Relaxed structures: Hf3Ti2In3

One point defect at a time was put into Hf3Ti2In3: Hf-on-Ti antisite; In vacancy; Ne interstitial. The perfect cell has 32 atoms. Its lattice was held, and the atoms relaxed.

A neutral Hf-on-Ti antisite in Hf3Ti2In3 (P63/mcm), 32-atom cell, relaxed in r2SCAN:
{"group": "P312", "cell": {"a": 8.268, "c": 11.178}, "sites": [["Hf", "1c", "1/3", "2/3", 0], ["Hf", "6l", 0.0023, 0.2329, 0.125], ["Hf", "6l", 0.2305, 0.0002, 0.6245], ["In", "6l", 0.403, 0, 0.3758], ["In", "6l", 0.4049, 0.0054, 0.8718], ["Ti", "1d", "1/3", "2/3", 0.5], ["Ti", "1e", "2/3", "1/3", 0], ["Ti", "1f", "2/3", "1/3", 0.5], ["Ti", "2h", "1/3", "2/3", 0.2542], ["Ti", "2i", "2/3", "1/3", 0.2534]]}

A neutral Hf-on-Ti antisite in Hf3Ti2In3 (P63/mcm), 32-atom cell, relaxed in PBEsol:
{"group": "P312", "cell": {"a": 8.211, "c": 11.033}, "sites": [["Hf", "1c", "1/3", "2/3", 0], ["Hf", "6l", 0.0024, 0.2314, 0.125], ["Hf", "6l", 0.2291, 0.0002, 0.6245], ["In", "6l", 0.0002, 0.4044, 0.3758], ["In", "6l", 0.4063, 0.0059, 0.8717], ["Ti", "1d", "1/3", "2/3", 0.5], ["Ti", "1e", "2/3", "1/3", 0], ["Ti", "1f", "2/3", "1/3", 0.5], ["Ti", "2h", "1/3", "2/3", 0.2535], ["Ti", "2i", "2/3", "1/3", 0.2539]]}

A neutral In vacancy in Hf3Ti2In3 (P63/mcm), 32-atom cell, relaxed in r2SCAN:
{"group": "Amm2", "cell": {"a": 11.178, "b": 14.32, "c": 8.268}, "sites": [["Hf", "2a", 0, 0, 0.7829], ["Hf", "2b", 0.5, 0, 0.7652], ["Hf", "4c", 0.2476, 0, 0.2373], ["Hf", "4d", 0, 0.1125, 0.1249], ["Hf", "4e", 0.5, 0.1165, 0.1154], ["Hf", "8f", 0.2494, 0.1149, 0.8858], ["In", "2b", 0.5, 0, 0.4028], ["In", "4c", 0.2484, 0, 0.5991], ["In", "4d", 0, 0.2016, 0.799], ["In", "4e", 0.5, 0.2016, 0.7968], ["In", "8f", 0.2466, 0.2036, 0.199], ["Ti", "8f", 0.1207, 0.159, 0.4926], ["Ti", "8f", 0.371, 0.167, 0.4974]]}

A neutral In vacancy in Hf3Ti2In3 (P63/mcm), 32-atom cell, relaxed in PBEsol:
{"group": "Amm2", "cell": {"a": 11.033, "b": 14.222, "c": 8.211}, "sites": [["Hf", "2a", 0, 0, 0.2168], ["Hf", "2b", 0.5, 0, 0.2321], ["Hf", "4c", 0.2465, 0, 0.7645], ["Hf", "4d", 0, 0.1109, 0.8755], ["Hf", "4e", 0.5, 0.1158, 0.8849], ["Hf", "8f", 0.2491, 0.1139, 0.1128], ["In", "2b", 0.5, 0, 0.5953], ["In", "4c", 0.2498, 0, 0.4012], ["In", "4d", 0, 0.2024, 0.2008], ["In", "4e", 0.5, 0.2022, 0.204], ["In", "8f", 0.2456, 0.2048, 0.8008], ["Ti", "8f", 0.1191, 0.1564, 0.5078], ["Ti", "8f", 0.3703, 0.1671, 0.5032]]}

A neutral Ne interstitial in Hf3Ti2In3 (P63/mcm), 32-atom cell, relaxed in r2SCAN:
{"group": "P-31m", "cell": {"a": 8.268, "c": 11.178}, "sites": [["Hf", "6k", 0, 0.2307, 0.3729], ["Hf", "6k", 0, 0.2606, 0.858], ["In", "6k", 0, 0.3899, 0.1214], ["In", "6k", 0, 0.4052, 0.6185], ["Ne", "1a", 0, 0, 0], ["Ti", "2c", "1/3", "2/3", 0], ["Ti", "2d", "1/3", "2/3", 0.5], ["Ti", "4h", "1/3", "2/3", 0.2496]]}

A neutral Ne interstitial in Hf3Ti2In3 (P63/mcm), 32-atom cell, relaxed in PBEsol:
{"group": "P-31m", "cell": {"a": 8.211, "c": 11.033}, "sites": [["Hf", "6k", 0, 0.2288, 0.3737], ["Hf", "6k", 0, 0.2581, 0.857], ["In", "6k", 0, 0.3915, 0.1212], ["In", "6k", 0, 0.4071, 0.6185], ["Ne", "1a", 0, 0, 0], ["Ti", "2c", "1/3", "2/3", 0], ["Ti", "2d", "1/3", "2/3", 0.5], ["Ti", "4h", "1/3", "2/3", 0.2495]]}
